Relaxed surfaces of Fe5Pt3 (Cmmm)

Miller indices refer to the conventional cell with roughly a = 7.5 Å, b = 7.3 Å, c = 3.8 Å. A slab's termination, or an adsorbate's site, needn't be the most stable one. Unless it was free, the lattice is the bulk crystal's, which may come from another functional.

A (221) slab with Fe3Pt5 beyond the crystal's formula (23 Fe and 17 Pt atoms, net moment 70.9 μB), relaxed in PBEsol:
40
Lattice="5.2671 0 0 0.0132 9.1455 0 0 0 27.0526" pbc="T T F"
Pt 2.653 0.024 9.182
Fe 5.249 0.013 9.207
Pt 4.032 2.303 9.234
Pt 2.598 4.575 9.218
Pt 1.191 6.868 9.214
Fe 1.356 2.329 9.259
Fe 5.269 4.574 9.265
Fe 3.911 6.89 9.275
Pt 1.214 0.831 11.356
Fe 3.898 0.813 11.359
Fe 0.01 3.098 11.357
Fe 2.644 3.088 11.355
Pt 4.001 5.344 11.413
Fe 1.325 5.36 11.353
Pt 2.593 7.632 11.418
Fe 5.237 7.672 11.375
Pt 2.614 1.562 13.526
Fe 5.247 1.562 13.526
Fe 3.94 3.828 13.501
Pt 1.257 3.874 13.481
Fe 2.62 6.135 13.526
Fe 5.254 6.135 13.526
Fe 1.301 8.441 13.552
Pt 3.983 8.395 13.572
Pt 2.648 4.638 15.635
Pt 1.24 6.926 15.64
Fe 2.583 0.036 15.698
Fe 5.218 0.026 15.696
Fe 1.329 2.311 15.694
Pt 4.014 2.293 15.696
Fe 5.271 4.597 15.678
Fe 3.916 6.909 15.699
Pt 1.196 0.821 17.819
Fe 3.872 0.795 17.793
Fe 5.246 3.111 17.846
Fe 1.33 5.379 17.778
Pt 4.05 5.401 17.839
Pt 2.643 7.694 17.835
Fe 5.239 7.696 17.788
Pt 2.575 3.1 17.871

A (221) slab with Pt16 beyond the crystal's formula (15 Fe and 25 Pt atoms, net moment 49.9 μB), relaxed in PBEsol:
40
Lattice="5.2671 0 0 0.0132 9.1455 0 0 0 22.9167" pbc="T T F"
Pt 3.947 0.784 7.034
Pt 2.631 3.073 7.036
Pt 5.276 7.638 7.041
Pt 1.298 0.78 7.062
Pt 5.248 3.063 7.079
Pt 1.316 5.367 7.05
Pt 3.946 5.352 7.101
Pt 2.631 7.636 7.056
Fe 2.626 6.116 9.243
Fe 5.273 6.135 9.21
Fe 1.315 8.38 9.207
Fe 5.247 1.509 9.258
Fe 3.921 3.838 9.263
Pt 2.597 1.518 9.381
Pt 1.234 3.847 9.365
Pt 3.978 8.357 9.417
Pt 1.257 6.911 11.39
Fe 2.62 0.023 11.458
Fe 5.254 0.023 11.458
Fe 1.312 2.31 11.456
Pt 3.997 2.28 11.526
Pt 2.627 4.595 11.458
Fe 5.26 4.595 11.458
Fe 3.941 6.881 11.461
Pt 1.276 0.834 13.5
Pt 2.656 7.672 13.536
Pt 4.02 5.344 13.551
Fe 3.939 0.811 13.71
Fe 2.628 3.074 13.674
Fe 5.248 3.056 13.706
Fe 1.333 5.353 13.654
Fe 5.274 7.682 13.659
Pt 1.308 3.839 15.816
Pt 5.273 6.128 15.838
Pt 2.623 1.554 15.861
Pt 5.245 1.553 15.875
Pt 3.938 3.824 15.866
Pt 2.622 6.118 15.881
Pt 1.307 8.406 15.883
Pt 3.956 8.411 15.855

A (221) slab (25 Fe and 15 Pt atoms, net moment 75.5 μB), relaxed in PBEsol:
40
Lattice="5.2671 0 0 0.0132 9.1455 0 0 0 22.9167" pbc="T T F"
Pt 1.223 0.793 7.15
Fe 3.929 0.766 7.205
Fe 5.258 3.041 7.184
Fe 2.676 3.06 7.21
Pt 4.006 5.292 7.177
Fe 1.345 5.369 7.171
Fe 0.023 7.599 7.194
Pt 2.617 7.604 7.154
Pt 2.646 1.549 9.315
Fe 0.012 1.553 9.338
Fe 3.958 3.844 9.334
Pt 1.28 3.864 9.263
Fe 0.036 6.124 9.279
Fe 2.679 6.113 9.293
Fe 1.364 8.413 9.288
Pt 4.025 8.373 9.347
Pt 1.266 6.91 11.399
Fe 2.62 0.023 11.458
Fe 5.254 0.023 11.458
Fe 1.313 2.328 11.462
Pt 3.988 2.281 11.518
Pt 2.627 4.595 11.458
Fe 5.26 4.595 11.458
Fe 3.941 6.863 11.454
Pt 1.228 0.818 13.569
Fe 3.89 0.778 13.629
Fe 2.575 3.078 13.624
Fe 5.218 3.066 13.638
Fe 1.296 5.347 13.583
Pt 2.608 7.642 13.602
Fe 5.242 7.638 13.578
Pt 3.974 5.326 13.654
Fe 5.231 1.592 15.723
Fe 3.909 3.822 15.746
Pt 1.248 3.898 15.74
Fe 2.578 6.131 15.706
Fe 5.263 6.15 15.733
Fe 1.325 8.425 15.712
Pt 2.637 1.587 15.763
Pt 4.031 8.398 15.766
